Relaxed structures: SrSnO3/PbHf0.75Ti0.25O3 on KNbO3(001)

Each layer is strained to the substrate's lattice, and an alloy is one ordered cell. In a superlattice, the layers' middles were held while the interfaces relaxed.

A superlattice of the two layers (Hf8O72Pb11Sn13Sr13Ti3), relaxed in r2SCAN:
120
Lattice="5.652 0 0 0 5.652 0 -0.1255 -0.0427 49.3422" pbc="T T T"
Hf 5.638 0.023 0.006
Sn 2.827 2.846 0.036
O 3.946 1.155 0.211
O 4.508 3.958 0.162
Pb 0.027 2.864 2.11
O 2.569 2.945 2.132
O 0.218 5.555 2.082
Pb 2.79 5.611 2.154
O 4.289 1.567 3.952
Hf 5.632 -0.004 4.139
Ti 2.791 2.811 4.14
O 4.055 4.312 4.095
O 1.57 1.313 4.189
O 1.317 4.075 4.333
Pb 2.821 0.02 6.134
O 5.441 0.139 6.208
O 2.97 2.681 6.162
Pb 5.549 2.788 6.183
O 1.695 4.55 8.097
O 1.028 1.738 8.289
Hf 2.78 2.81 8.281
O 4.532 3.883 8.273
Hf 5.606 5.636 8.281
O 3.866 1.071 8.465
Pb 0.009 2.835 10.382
O 2.607 2.971 10.397
O 0.104 5.463 10.354
Pb 2.743 5.587 10.431
O 4.231 1.536 12.233
O 1.501 1.318 12.408
Ti 2.758 2.803 12.421
O 4.014 4.287 12.434
Hf 5.584 5.629 12.421
O 1.284 4.07 12.609
Pb 2.772 0.019 14.411
O 2.908 2.634 14.445
O 5.411 0.142 14.488
Pb 5.506 2.77 14.46
O 1.647 4.538 16.376
O 0.969 1.738 16.552
Hf 2.729 2.796 16.57
O 4.48 3.878 16.59
Hf 5.562 5.627 16.566
O 3.818 1.06 16.746
O 0.098 5.489 18.642
Pb -0.031 2.826 18.659
O 2.514 2.921 18.683
Pb 2.7 5.582 18.722
O 4.158 1.501 20.533
O 3.968 4.282 20.638
Ti 2.728 2.805 20.725
Hf 5.537 5.624 20.713
O 1.437 1.327 20.81
O 1.275 4.099 20.926
Sr 2.712 0.003 22.678
O 2.962 2.706 22.71
Pb 5.516 2.789 22.732
O 5.291 0.006 22.765
O 1.032 1.624 24.604
O 1.574 4.46 24.567
Sn 2.702 2.768 24.783
Sn 5.541 5.589 24.805
O 3.87 1.111 25.03
O 4.371 3.933 25.001
O 0.199 -0.005 26.849
Sr 5.505 2.624 26.845
O 2.386 2.846 26.842
Sr 2.725 5.455 26.843
O 3.89 1.14 28.633
O 4.344 3.964 28.64
Sn 2.705 2.779 28.893
Sn 5.526 5.603 28.899
O 1.064 1.589 29.146
O 1.514 4.415 29.158
Sr 2.673 0.106 30.943
O 3.043 2.715 30.943
Sr 5.557 2.931 30.941
O 5.185 5.546 30.945
O 1.067 1.589 32.724
O 1.508 4.415 32.724
Sn 2.7 2.783 32.991
Sn 5.526 5.609 32.991
O 3.893 1.151 33.259
O 4.334 3.977 33.259
O 0.222 0.022 35.035
Sr 5.498 2.632 35.035
O 2.353 2.848 35.035
Sr 2.729 5.458 35.035
O 3.893 1.151 36.812
O 4.334 3.977 36.812
Sn 2.7 2.783 37.079
Sn 5.526 5.609 37.079
O 1.067 1.589 37.346
O 1.508 4.415 37.346
Sr 2.672 0.109 39.123
O 3.048 2.719 39.123
Sr -0.097 2.935 39.123
O 5.179 5.545 39.123
O 1.065 1.59 40.902
O 1.507 4.416 40.897
Sn 2.699 2.784 41.167
Sn 5.524 5.61 41.164
O 3.891 1.151 41.433
O 4.333 3.977 41.432
O 0.216 0.016 43.206
Sr 5.496 2.634 43.212
O 2.356 2.854 43.21
Sr 2.724 5.459 43.209
O 3.886 1.147 44.988
O 4.336 3.972 45.01
Sn 5.526 5.61 45.246
Sn 2.696 2.782 45.257
O 1.059 1.595 45.501
O 1.508 4.419 45.517
Sr 2.686 0.105 47.291
O 3.01 2.707 47.302
Sr -0.1 2.928 47.294
O 5.23 5.584 47.292
O 1.53 4.44 49.112
O 1.041 1.639 49.186
